Relaxed surfaces of PdAs2 (Pnnm)

Miller indices refer to the conventional cell with roughly a = 4.9 Å, b = 6.1 Å, c = 3.7 Å. A slab's termination, or an adsorbate's site, needn't be the most stable one. Unless it was free, the lattice is the bulk crystal's, which may come from another functional.

A (101) slab with O added as an adsorbate (12 As, 1 O and 6 Pd atoms), relaxed in RPBE with the first 10 atoms held:
19
Lattice="6.1554 0 0 0 6.2885 0 0 0 21.6359" pbc="T T F"
As 5.352 0.942 6.102
As 3.881 4.086 6.102
Pd 3.118 0.066 6.805
Pd 6.116 3.21 6.805
As 2.35 2.441 7.082
As 0.727 5.585 7.082
As 5.361 2.555 9.05
As 3.872 5.7 9.05
Pd 3.078 1.73 9.568
Pd 0 4.875 9.568
As 0.786 0.913 10.092
As 2.29 4.066 10.108
As 5.355 4.617 12.04
As 3.803 1.421 12.09
Pd 0.028 0.668 12.423
Pd 3.021 3.833 12.45
As 0.766 2.957 13.149
As 2.271 6.099 13.122
O 0.468 2.899 14.787

A (101) slab (12 As and 6 Pd atoms), relaxed in RPBE with the first 10 atoms held:
18
Lattice="6.1554 0 0 0 6.2885 0 0 0 21.6359" pbc="T T F"
As 5.352 0.942 6.102
As 3.881 4.086 6.102
Pd 3.118 0.066 6.805
Pd 6.116 3.21 6.805
As 2.35 2.441 7.082
As 0.727 5.585 7.082
As 5.361 2.555 9.05
As 3.872 5.7 9.05
Pd 3.078 1.73 9.568
Pd 0 4.875 9.568
As 0.793 0.911 10.096
As 2.285 4.055 10.096
As 3.805 1.179 12.08
As 5.429 4.323 12.08
Pd 0.046 0.42 12.382
Pd 3.033 3.564 12.382
As 0.797 2.688 13.089
As 2.282 5.832 13.089

A (101) slab with OH added as an adsorbate (12 As, 1 H, 1 O and 6 Pd atoms), relaxed in RPBE with the first 10 atoms held:
20
Lattice="6.1554 0 0 0 6.2885 0 0 0 21.6359" pbc="T T F"
As 5.352 0.942 6.102
As 3.881 4.086 6.102
Pd 3.118 0.066 6.805
Pd 6.116 3.21 6.805
As 2.35 2.441 7.082
As 0.727 5.585 7.082
As 5.361 2.555 9.05
As 3.872 5.7 9.05
Pd 3.078 1.73 9.568
Pd 0 4.875 9.568
As 0.789 0.911 10.106
As 2.291 4.064 10.084
As 5.33 4.738 12.055
As 3.786 1.541 12.166
Pd 6.153 0.767 12.49
Pd 2.998 3.954 12.471
As 0.749 3.062 13.066
As 2.239 6.214 13.192
O 0.479 3.216 14.874
H 0.889 4.045 15.184
